Relaxed structures from a DFT study of these cases:
- bis(cyclopentadienyl)ruthenium adsorbed on a full inhibitor layer of butylphosphonic acid (bound by BuPO3H2 → PC4H10O3* + ½ H2; 5.4 per nm²) on bare Cu(111)
- the reaction RuCp2 → C10H9Ru* + H* (by C-H scission; RuCp2 = bis(cyclopentadienyl)ruthenium) at a full inhibitor layer of butylphosphonic acid (bound by BuPO3H2 → PC4H10O3* + ½ H2; 5.4 per nm²) on bare Cu(111)
- the reaction [C4H9O3P]H* + RuCp2 → [C4H9O3P]Ru(C5H5)* + CpH (RuCp2 = bis(cyclopentadienyl)ruthenium) at a full inhibitor layer of butylphosphonic acid (bound by BuPO3H2 → PC4H10O3* + ½ H2; 5.4 per nm²) on bare Cu(111)
- bis(cyclopentadienyl)ruthenium adsorbed on a full inhibitor layer of butylphosphonic acid (bound by BuPO3H2 → PC4H10O3* + ½ H2; 5.4 per nm²), less one molecule per cell, on bare Cu(111)
- the reaction [C4H9O3P]H* + RuCp2 → [C4H9O3P]Ru(C5H5)* + CpH (RuCp2 = bis(cyclopentadienyl)ruthenium) at a full inhibitor layer of butylphosphonic acid (bound by BuPO3H2 → PC4H10O3* + ½ H2; 5.4 per nm²), less one molecule per cell, on bare Cu(111)
- the reaction RuCp2 → C10H9Ru* + H* (by C-H scission; RuCp2 = bis(cyclopentadienyl)ruthenium) at a full inhibitor layer of butylphosphonic acid (bound by BuPO3H2 → PC4H10O3* + ½ H2; 5.4 per nm²), less one molecule per cell, on bare Cu(111)

They can include metastable forms and reference structures, such as a clean host or a free molecule. Learned potentials proposed many of the starting structures, and made any amorphous part.

A slab (C38Cu108H80O21P7Ru), relaxed in r2SCAN+rVV10 with the first 54 atoms held:
255
Lattice="13.0813 0 0 -6.5407 11.3288 0 0 0 32.5" pbc="T T F"
Cu 2.907 0 6
Cu 7.267 0 6
Cu 11.628 0 6
Cu 0.727 1.259 6
Cu 5.087 1.259 6
Cu 9.448 1.259 6
Cu -1.454 2.518 6
Cu 2.907 2.518 6
Cu 7.267 2.518 6
Cu 0.727 3.776 6
Cu 5.087 3.776 6
Cu 9.448 3.776 6
Cu -1.454 5.035 6
Cu 2.907 5.035 6
Cu 7.267 5.035 6
Cu -3.634 6.294 6
Cu 0.727 6.294 6
Cu 5.087 6.294 6
Cu -1.454 7.553 6
Cu 2.907 7.553 6
Cu 7.267 7.553 6
Cu -3.634 8.811 6
Cu 0.727 8.811 6
Cu 5.087 8.811 6
Cu -5.814 10.07 6
Cu -1.453 10.07 6
Cu 2.907 10.07 6
Cu 1.454 0 8.056
Cu 5.814 0 8.056
Cu 10.174 0 8.056
Cu -0.727 1.259 8.056
Cu 3.634 1.259 8.056
Cu 7.994 1.259 8.056
Cu 1.454 2.518 8.056
Cu 5.814 2.518 8.056
Cu 10.174 2.518 8.056
Cu -0.727 3.776 8.056
Cu 3.634 3.776 8.056
Cu 7.994 3.776 8.056
Cu -2.907 5.035 8.056
Cu 1.454 5.035 8.056
Cu 5.814 5.035 8.056
Cu -0.727 6.294 8.056
Cu 3.634 6.294 8.056
Cu 7.994 6.294 8.056
Cu -2.907 7.553 8.056
Cu 1.454 7.553 8.056
Cu 5.814 7.553 8.056
Cu -5.087 8.811 8.056
Cu -0.727 8.811 8.056
Cu 3.634 8.811 8.056
Cu -2.907 10.07 8.056
Cu 1.454 10.07 8.056
Cu 5.814 10.07 8.056
Cu 4.328 0.002 10.117
Cu 10.875 1.235 10.114
Cu -0.01 2.487 10.08
Cu 8.692 2.495 10.149
Cu 2.199 3.753 10.104
Cu 10.873 3.76 10.084
Cu -0.01 5.031 10.059
Cu 4.372 5.007 10.085
Cu 8.703 4.992 10.088
Cu -2.183 6.289 10.11
Cu 2.191 6.283 10.077
Cu 6.535 6.27 10.087
Cu -0.028 7.541 10.092
Cu 8.71 7.528 10.063
Cu 4.367 7.569 10.099
Cu -2.178 8.763 10.084
Cu 2.16 8.787 10.107
Cu 6.533 8.824 10.136
Cu -4.359 10.044 10.113
Cu 0.004 10.067 10.077
Cu 4.366 10.06 10.113
Cu 2.165 11.314 10.076
Cu 2.168 1.246 10.168
Cu 6.514 1.243 10.15
Cu 4.366 2.498 10.164
Cu 6.536 3.75 10.15
Cu 6.539 11.322 10.168
Cu 0.746 3.804 12.016
Cu -1.462 10.015 12.018
Cu 9.399 1.191 12.14
Cu 11.574 2.472 12.062
Cu -1.454 5.014 12.087
Cu 2.915 5.021 12.095
Cu 7.238 5.025 12.14
Cu 9.445 6.23 12.066
Cu 0.781 6.294 12.064
Cu 5.099 6.321 12.054
Cu 7.262 7.544 12.067
Cu 2.915 7.594 12.119
Cu -3.582 8.711 12.065
Cu 0.682 8.791 12.119
Cu 2.895 10.018 12.076
Cu 0.692 11.262 12.124
Cu 5.041 1.171 12.249
Cu 0.72 1.276 12.205
Cu 2.915 2.522 12.192
Cu 7.191 2.498 12.222
Cu 9.413 3.692 12.174
Cu 5.094 3.786 12.194
Cu 5.122 8.828 12.237
Cu -5.779 10.039 12.199
Cu -3.642 11.266 12.186
Cu 5.064 11.327 12.157
Cu -1.387 7.451 12.421
H -2.249 6.123 12.998
O -0.811 3.659 13.623
O 3.792 6.166 13.708
O 8.252 0.217 13.845
O 8.044 5.931 13.807
C -0.112 7.717 13.949
O -3.336 8.246 14.02
O -4.616 10.403 13.969
O 11.011 0.085 14.059
O 0.546 1.654 14.245
O 7.051 2.363 14.205
O 3.145 2.818 14.192
O 9.528 3.934 14.211
H 1.301 5.959 14.222
C 1.12 7.025 14.322
O 5.363 9.088 14.334
O 4.565 0.762 14.374
O 5.533 4.567 14.456
C 0.065 9.048 14.492
H -0.682 9.826 14.454
P -0.021 2.982 14.746
H 2.029 3.541 14.76
P 8.882 5.169 14.839
P 7.857 1.275 14.889
P 4.655 5.718 14.909
H -2.983 6.952 14.858
P -3.909 9.38 14.87
H 0.233 0.461 15.028
H 9.424 2.704 14.999
H 5.455 7.825 14.963
C 2.02 7.943 14.971
P 5.092 10.435 15.031
C 1.342 9.177 15.108
H -2.349 10.84 15.109
P 3.904 1.895 15.159
O 1.158 3.919 15.171
H 5.347 3.46 15.319
H 3.023 7.756 15.306
O -3.072 6.108 15.396
O 5.501 6.91 15.45
O 9.154 1.876 15.537
O -2.735 10.064 15.644
H 1.737 10.063 15.55
O 6.386 11.071 15.639
H 7.601 7.853 15.744
H 11.221 2.149 15.919
O 4.931 2.746 15.96
H 7.286 3.918 16.023
H 2.129 0.594 16.101
H -0.148 11.102 16.117
C -1.054 2.832 16.191
H 3.148 4.355 16.154
Ru 0.314 7.67 16.223
C -4.948 8.707 16.168
H -1.506 3.825 16.312
C 7.935 4.748 16.299
C 3.637 5.303 16.338
C 6.999 0.646 16.364
H 2.838 6.044 16.396
H 7.395 9.474 16.386
H 3.303 9.556 16.362
C 2.818 1.345 16.482
H 7.287 5.612 16.479
C 4.151 10.208 16.541
H 6.294 1.453 16.558
H 2.218 2.23 16.714
H 3.759 11.205 16.768
H -1.893 6.073 17.261
H -3.488 7.545 17.255
H 0.016 1.363 17.352
H 9.395 3.557 17.352
H 0.593 5.053 17.415
C -0.395 2.366 17.489
C 8.745 4.413 17.549
H 5.337 4.667 17.514
C -4.214 8.333 17.453
H 5.306 8.656 17.497
H -2.414 11.315 17.533
C -1.019 6.598 17.606
H 1.796 10.792 17.609
C 7.79 0.407 17.655
C 4.406 5.217 17.66
C 0.298 6.055 17.683
C 4.943 9.663 17.73
C 3.525 0.871 17.75
H 8.537 1.196 17.788
H 0.443 3.018 17.757
H 9.39 5.253 17.819
H -3.656 9.205 17.804
H 5.825 10.286 17.907
H 4.688 6.221 17.998
C -0.956 7.973 17.992
H -1.771 8.672 18.023
H 4.217 1.644 18.095
C 1.172 7.094 18.125
H 7.29 7.069 18.201
H 10.811 1.75 18.324
H 3.255 3.542 18.334
H 2.236 7.016 18.282
C 0.396 8.274 18.315
H 7.142 3.288 18.413
H -4.728 11.137 18.508
C 11.679 2.348 18.632
C 7.922 7.889 18.561
H 0.773 9.226 18.644
C 7.827 4.087 18.721
C 3.593 4.502 18.738
H -0.475 10.982 18.707
H -1.776 3.364 18.795
H 7.242 8.71 18.799
H 3.168 9.067 18.782
C 6.861 0.388 18.869
C 2.54 0.549 18.866
H 6.351 1.355 18.939
H 7.196 4.956 18.937
H 2.685 5.067 18.965
C 4.089 9.623 18.992
H 1.961 1.446 19.107
H 3.774 10.643 19.24
H -3.692 6.679 19.608
H 12.613 0.772 19.794
H 9.176 2.781 19.8
H 5.229 3.598 19.839
C 8.667 7.471 19.821
C -0.834 1.793 19.929
H -2.731 10.457 19.903
C 8.572 3.672 19.98
C 4.379 4.26 20.019
H 5.1 7.97 19.967
C 3.238 0.036 20.117
C 7.572 0.097 20.184
H -3.857 8.312 20.241
C 4.799 8.999 20.184
H 1.468 10.425 20.2
H 0.004 2.4 20.283
H 9.246 4.462 20.319
H 8.383 0.806 20.36
H 4.774 5.196 20.425
H 5.703 9.557 20.444
H 3.941 0.78 20.502
H 7.985 7.105 20.591
H 11.494 1.778 20.719
H 7.881 3.45 20.796
H 3.755 3.802 20.789
H -4.014 11.131 20.911
H 6.882 0.166 21.027
H 4.155 8.981 21.065

A slab (C38Cu108H80O21P7Ru), relaxed in r2SCAN+rVV10 with the first 54 atoms held:
255
Lattice="13.0813 0 0 -6.5407 11.3288 0 0 0 32.5" pbc="T T F"
Cu 2.907 0 6
Cu 7.267 0 6
Cu 11.628 0 6
Cu 0.727 1.259 6
Cu 5.087 1.259 6
Cu 9.448 1.259 6
Cu -1.454 2.518 6
Cu 2.907 2.518 6
Cu 7.267 2.518 6
Cu 0.727 3.776 6
Cu 5.087 3.776 6
Cu 9.448 3.776 6
Cu -1.454 5.035 6
Cu 2.907 5.035 6
Cu 7.267 5.035 6
Cu -3.634 6.294 6
Cu 0.727 6.294 6
Cu 5.087 6.294 6
Cu -1.454 7.553 6
Cu 2.907 7.553 6
Cu 7.267 7.553 6
Cu -3.634 8.811 6
Cu 0.727 8.811 6
Cu 5.087 8.811 6
Cu -5.814 10.07 6
Cu -1.453 10.07 6
Cu 2.907 10.07 6
Cu 1.454 0 8.056
Cu 5.814 0 8.056
Cu 10.174 0 8.056
Cu -0.727 1.259 8.056
Cu 3.634 1.259 8.056
Cu 7.994 1.259 8.056
Cu 1.454 2.518 8.056
Cu 5.814 2.518 8.056
Cu 10.174 2.518 8.056
Cu -0.727 3.776 8.056
Cu 3.634 3.776 8.056
Cu 7.994 3.776 8.056
Cu -2.907 5.035 8.056
Cu 1.454 5.035 8.056
Cu 5.814 5.035 8.056
Cu -0.727 6.294 8.056
Cu 3.634 6.294 8.056
Cu 7.994 6.294 8.056
Cu -2.907 7.553 8.056
Cu 1.454 7.553 8.056
Cu 5.814 7.553 8.056
Cu -5.087 8.811 8.056
Cu -0.727 8.811 8.056
Cu 3.634 8.811 8.056
Cu -2.907 10.07 8.056
Cu 1.454 10.07 8.056
Cu 5.814 10.07 8.056
Cu 4.329 -0.001 10.116
Cu 10.888 1.238 10.099
Cu 0.001 2.487 10.084
Cu 8.69 2.494 10.139
Cu 2.198 3.76 10.122
Cu 10.877 3.754 10.072
Cu -0.004 5.027 10.061
Cu 4.364 5.006 10.092
Cu 8.705 4.992 10.092
Cu -2.189 6.304 10.089
Cu 2.176 6.283 10.103
Cu 6.538 6.265 10.082
Cu -0.023 7.537 10.104
Cu 8.705 7.532 10.063
Cu 4.362 7.572 10.088
Cu -2.188 8.779 10.083
Cu 2.16 8.783 10.109
Cu 6.526 8.83 10.142
Cu -4.364 10.056 10.112
Cu 0.004 10.058 10.088
Cu 4.366 10.065 10.113
Cu 2.166 11.308 10.068
Cu 6.517 1.238 10.153
Cu 2.176 1.253 10.173
Cu 4.371 2.508 10.171
Cu 6.534 3.746 10.158
Cu -6.537 11.327 10.165
Cu 0.738 3.792 12.043
Cu -1.475 5.027 12.031
Cu 5.093 6.338 12.024
Cu -1.45 10.026 12.039
Cu 11.618 0.001 12.148
Cu 9.424 1.185 12.099
Cu 11.596 2.474 12.057
Cu 2.903 5.036 12.13
Cu 7.247 5.009 12.141
Cu 9.444 6.24 12.062
Cu 0.75 6.273 12.12
Cu 2.916 7.577 12.123
Cu 7.242 7.551 12.065
Cu -3.627 8.742 12.062
Cu 0.718 8.771 12.148
Cu 2.898 10.017 12.072
Cu 0.715 11.262 12.125
Cu 5.056 1.169 12.219
Cu 0.744 1.258 12.219
Cu 2.922 2.533 12.201
Cu 7.222 2.462 12.239
Cu 9.433 3.669 12.16
Cu 5.108 3.781 12.218
Cu -5.791 10.045 12.207
Cu -3.638 11.272 12.195
Cu -1.441 7.585 12.329
Cu 5.103 8.84 12.252
H -2.187 6.197 12.926
O -0.724 3.517 13.644
O 3.794 6.182 13.742
O 8.175 5.826 13.758
O 8.29 0.07 13.9
C -0.283 7.749 13.94
O -3.507 8.208 14.001
O -4.643 10.431 14.009
O 11.082 0.224 14.051
O 5.633 4.537 14.13
O 3.232 2.834 14.209
O 9.624 3.819 14.222
O 4.535 0.699 14.284
O 0.624 1.51 14.292
O 7.124 2.243 14.306
H -0.33 5.528 14.296
C 0.225 6.449 14.36
O 5.033 9.106 14.369
H 0.61 9.763 14.428
C 0.695 8.691 14.469
P 4.859 5.68 14.745
P 0.045 2.83 14.783
H 2.083 3.465 14.799
P 9.011 5.09 14.803
H -2.934 6.914 14.799
H 5.479 7.792 14.847
P 7.959 1.132 14.947
P -3.948 9.378 14.876
H 9.51 2.595 15.012
P 4.969 10.488 15.037
H -2.293 10.732 15.037
H 0.266 0.257 15.089
P 3.993 1.861 15.119
C 1.459 6.602 15.057
O 5.817 6.864 15.112
C 1.769 7.982 15.114
H 5.96 2.651 15.193
O 1.206 3.767 15.249
O -2.915 6.038 15.287
H 2.016 5.787 15.452
H 2.676 8.399 15.517
O 9.246 1.769 15.56
O -2.707 10.004 15.602
O 6.342 10.905 15.677
O 5.18 2.566 15.842
H 7.138 8.612 15.884
H 11.338 1.96 16.06
H 7.405 3.934 16.09
H 6.146 0.181 16.184
H 2.219 0.696 16.222
C -0.999 2.736 16.23
H -1.541 3.689 16.225
H 3.376 4.502 16.228
Ru -0.03 7.572 16.221
C -4.911 8.667 16.219
C 8.066 4.775 16.293
C 4.081 5.325 16.344
H 8.511 7.629 16.27
H 2.954 10.095 16.293
C 7.199 0.367 16.402
H 7.431 5.66 16.394
C 2.951 1.443 16.53
C 3.974 10.389 16.533
H 1.112 10.706 16.508
H 3.496 6.224 16.562
H 2.388 2.363 16.716
H 10.47 0.078 16.928
H -2.802 7.62 17.142
H 4.633 8.419 17.133
H 5.676 4.232 17.273
H 9.45 3.63 17.49
C 5.008 5.048 17.523
H -1.377 5.367 17.484
C -1.798 7.565 17.515
C 4.619 9.436 17.544
H 0.19 1.539 17.574
H 6.758 2.072 17.64
C -0.268 2.534 17.557
H 0.546 3.261 17.643
C 8.896 4.571 17.56
H 9.636 5.37 17.629
C -4.822 9.31 17.598
H -5.419 10.225 17.603
H 4.11 0.048 17.688
C 7.378 1.173 17.693
H 5.625 5.931 17.714
C -1.045 6.367 17.701
H 5.662 9.731 17.67
C 3.683 1.046 17.81
H 8.414 1.517 17.764
H -3.793 9.606 17.82
H -1.251 9.706 17.81
C -0.974 8.668 17.874
H 4.518 1.73 17.98
C 0.245 6.727 18.189
C 0.288 8.152 18.293
H 1.044 6.042 18.427
H 6.808 7.926 18.386
H 3.411 4.008 18.523
H 1.124 8.736 18.637
H 11.048 1.988 18.656
H -1.641 3.688 18.737
H 8.473 7.509 18.739
C 7.774 8.352 18.682
C -1.198 2.689 18.753
H 7.359 3.757 18.841
C 8.072 4.584 18.844
C 4.231 4.685 18.791
H 2.941 9.03 18.83
H 6.004 0.038 18.912
H 1.92 0.404 18.873
H 7.475 5.5 18.877
H 3.138 6.564 18.865
C 3.96 9.416 18.919
C 7.036 0.39 18.954
C 2.772 1.071 19.031
H 1.122 10.823 18.997
H 9.882 0.165 19.084
H 2.35 2.076 19.14
H 4.884 4.117 19.463
C 3.692 5.899 19.532
H 4.499 8.695 19.54
C 3.945 10.763 19.622
H 4.956 11.168 19.708
H 4.516 6.48 19.955
C 7.655 9.009 20.049
H 6.941 9.838 20.023
H -0.02 1.497 20.139
C -0.491 2.482 20.084
H 9.524 3.582 20.11
C 8.947 4.509 20.088
H 9.658 5.34 20.116
C 7.237 1.207 20.222
H 6.593 2.091 20.227
H 0.297 3.228 20.225
H -2.607 11.01 20.226
C 3.498 0.681 20.309
H 8.269 1.555 20.309
H 3.027 5.62 20.352
H -4.465 9.412 20.375
H 4.314 1.376 20.524
H 3.531 10.678 20.629
H 7.315 8.3 20.807
H -1.185 2.569 20.923
H 8.347 4.547 21.001
H 7.003 0.622 21.114
H 2.824 0.68 21.168

A slab (C28Cu108H70O21P7), relaxed in r2SCAN+rVV10 with the first 54 atoms held:
234
Lattice="13.0813 0 0 -6.5407 11.3288 0 0 0 27.5" pbc="T T F"
Cu 2.907 0 6
Cu 7.267 0 6
Cu 11.628 0 6
Cu 0.727 1.259 6
Cu 5.087 1.259 6
Cu 9.448 1.259 6
Cu -1.454 2.518 6
Cu 2.907 2.518 6
Cu 7.267 2.518 6
Cu 0.727 3.776 6
Cu 5.087 3.776 6
Cu 9.448 3.776 6
Cu -1.454 5.035 6
Cu 2.907 5.035 6
Cu 7.267 5.035 6
Cu -3.634 6.294 6
Cu 0.727 6.294 6
Cu 5.087 6.294 6
Cu -1.454 7.553 6
Cu 2.907 7.553 6
Cu 7.267 7.553 6
Cu -3.634 8.811 6
Cu 0.727 8.811 6
Cu 5.087 8.811 6
Cu -5.814 10.07 6
Cu -1.453 10.07 6
Cu 2.907 10.07 6
Cu 1.454 0 8.055
Cu 5.814 0 8.055
Cu 10.174 0 8.055
Cu -0.727 1.259 8.055
Cu 3.634 1.259 8.055
Cu 7.994 1.259 8.055
Cu 1.454 2.518 8.055
Cu 5.814 2.518 8.055
Cu 10.174 2.518 8.055
Cu -0.727 3.776 8.055
Cu 3.634 3.776 8.055
Cu 7.994 3.776 8.055
Cu -2.907 5.035 8.055
Cu 1.454 5.035 8.055
Cu 5.814 5.035 8.055
Cu -0.727 6.294 8.055
Cu 3.634 6.294 8.055
Cu 7.994 6.294 8.055
Cu -2.907 7.553 8.055
Cu 1.454 7.553 8.055
Cu 5.814 7.553 8.055
Cu -5.087 8.811 8.055
Cu -0.727 8.811 8.055
Cu 3.634 8.811 8.055
Cu -2.907 10.07 8.055
Cu 1.454 10.07 8.055
Cu 5.814 10.07 8.055
Cu 4.339 -0.001 10.108
Cu 10.891 1.244 10.074
Cu -0.005 2.487 10.088
Cu 8.677 2.504 10.134
Cu 2.183 3.767 10.115
Cu 10.868 3.768 10.101
Cu -0.024 5.023 10.059
Cu 4.349 5.002 10.089
Cu 8.7 4.994 10.098
Cu -2.202 6.267 10.11
Cu 2.186 6.286 10.083
Cu 6.539 6.264 10.068
Cu -0.006 7.549 10.055
Cu 8.716 7.537 10.065
Cu 4.358 7.559 10.1
Cu -2.193 8.798 10.059
Cu 2.196 8.793 10.132
Cu 6.54 8.83 10.128
Cu -4.361 10.051 10.137
Cu 0.005 10.067 10.08
Cu 4.359 10.054 10.094
Cu 2.162 11.301 10.084
Cu 6.521 1.23 10.171
Cu 2.166 1.254 10.162
Cu 4.36 2.504 10.172
Cu 6.519 3.741 10.166
Cu -6.521 11.314 10.165
Cu 11.569 2.47 12.05
Cu 0.707 3.813 12.037
Cu 5.103 6.299 12.022
Cu 7.267 7.538 12.047
Cu -1.439 10.008 12.046
Cu 9.409 1.224 12.057
Cu 7.231 4.997 12.126
Cu -1.475 5.079 12.145
Cu 2.854 5.056 12.124
Cu 9.441 6.243 12.08
Cu 0.698 6.305 12.064
Cu -1.414 7.529 12.084
Cu -3.575 8.73 12.095
Cu 0.722 8.752 12.1
Cu 2.907 10.016 12.136
Cu 5.112 11.325 12.079
Cu 5.034 1.187 12.217
Cu 2.864 2.542 12.18
Cu 9.408 3.69 12.178
Cu 5.056 3.791 12.222
Cu 2.896 7.554 12.185
Cu 5.135 8.783 12.17
Cu 0.722 11.233 12.159
Cu -3.63 11.296 12.167
Cu 0.704 1.271 12.251
Cu 7.196 2.446 12.272
Cu -5.752 10.047 12.275
O -0.99 3.687 13.616
O 3.946 11.072 13.734
O 8.087 5.82 13.768
O 3.367 6.267 13.823
O -3.421 8.151 14.028
O 5.221 4.572 14.104
O 1.075 11.041 14.087
O 4.227 0.653 14.243
O 2.927 2.787 14.182
O 5.229 8.996 14.219
O -4.909 10.197 14.186
O 6.838 2.124 14.328
O 9.37 3.692 14.259
O 0.234 1.631 14.358
P -0.244 3.02 14.784
H 1.815 3.569 14.759
P 8.891 5.028 14.807
P 4.433 5.68 14.778
H -2.987 6.805 14.767
H 5.335 7.713 14.831
P 4.596 10.242 14.848
P -4.027 9.221 14.949
P 7.541 0.929 14.989
H 9.16 2.34 14.981
H 12.705 0.442 15.081
P 3.681 1.809 15.087
H -2.479 10.688 15.085
H 5.65 2.597 15.211
O 0.958 3.943 15.175
O -2.938 5.902 15.21
O 5.427 6.786 15.263
O 8.957 1.464 15.444
O 5.643 11.092 15.634
H 2.623 9.208 15.675
O -2.834 9.95 15.672
O 4.855 2.524 15.834
H 7.332 7.912 15.877
H 10.968 2.322 16.04
H 1.891 0.618 16.108
H 7.224 3.976 16.077
C 3.433 9.79 16.127
C -1.276 2.991 16.241
H 3.044 4.318 16.179
H 5.78 0.065 16.334
H -1.675 4.007 16.325
C 7.908 4.802 16.291
C 3.595 5.243 16.313
C 8.231 8.374 16.293
H 7.29 5.7 16.375
H 2.841 6.028 16.439
C 6.824 0.315 16.525
C 2.612 1.358 16.462
H 3.017 10.744 16.454
H -4.174 7.559 16.575
H 2.041 2.272 16.651
H 0.79 10.682 16.666
H 4.245 8.01 17.026
H 5.366 4.531 17.304
C 4.099 9.056 17.297
H 7.194 9.994 17.273
H -0.201 1.549 17.437
C -0.566 2.576 17.53
H 9.226 3.609 17.515
C 4.497 5.145 17.541
C -5.17 9.207 17.529
H 5.096 9.474 17.464
C 8.698 4.565 17.576
H 6.34 2.05 17.703
H 0.307 3.216 17.695
H 9.469 5.338 17.678
H -2.839 11.252 17.652
C 3.303 0.934 17.758
C 6.974 1.163 17.782
H 4.877 6.139 17.798
H 8.006 1.523 17.865
H 4.158 1.586 17.947
H -4.261 9.704 17.875
H 6.491 7.781 18.285
H 1.749 5.207 18.364
H 10.695 2.068 18.548
H 3.551 3.49 18.513
H 2.285 8.838 18.453
H 2.891 11.298 18.534
C 3.321 9.163 18.606
C -1.495 2.677 18.735
C 3.784 4.533 18.744
C 7.364 8.333 18.652
H 1.489 0.359 18.767
H -1.844 3.71 18.827
H 7.08 3.767 18.751
C 7.81 4.578 18.817
H 7.23 5.505 18.833
C 2.355 1.003 18.949
H 8.117 7.578 18.905
H 5.569 0.043 18.963
C 6.607 0.376 19.036
H 1.957 2.02 19.03
H 0.671 10.794 19.075
C 2.505 5.255 19.152
C 3.354 10.566 19.199
H 3.76 8.463 19.325
H 2.695 6.31 19.363
H 4.384 10.889 19.366
H 4.481 4.512 19.59
H 6.256 9.894 19.667
C 6.995 9.123 19.899
H -0.485 1.211 19.981
C -0.842 2.242 20.039
H 9.176 3.515 20.127
C 8.605 4.446 20.109
H 2.072 4.809 20.051
H 9.317 5.269 20.219
H 2.829 10.614 20.155
H -3.113 10.931 20.215
C 3.024 0.618 20.26
C 6.806 1.179 20.312
H 6.203 2.091 20.302
H 0.019 2.872 20.277
H -5.212 9.623 20.32
H 7.851 1.482 20.424
H 3.854 1.291 20.486
H 6.571 8.48 20.673
H 11.538 2.306 20.874
H 7.95 4.451 20.983
H 2.32 0.662 21.094
H 6.526 0.605 21.198
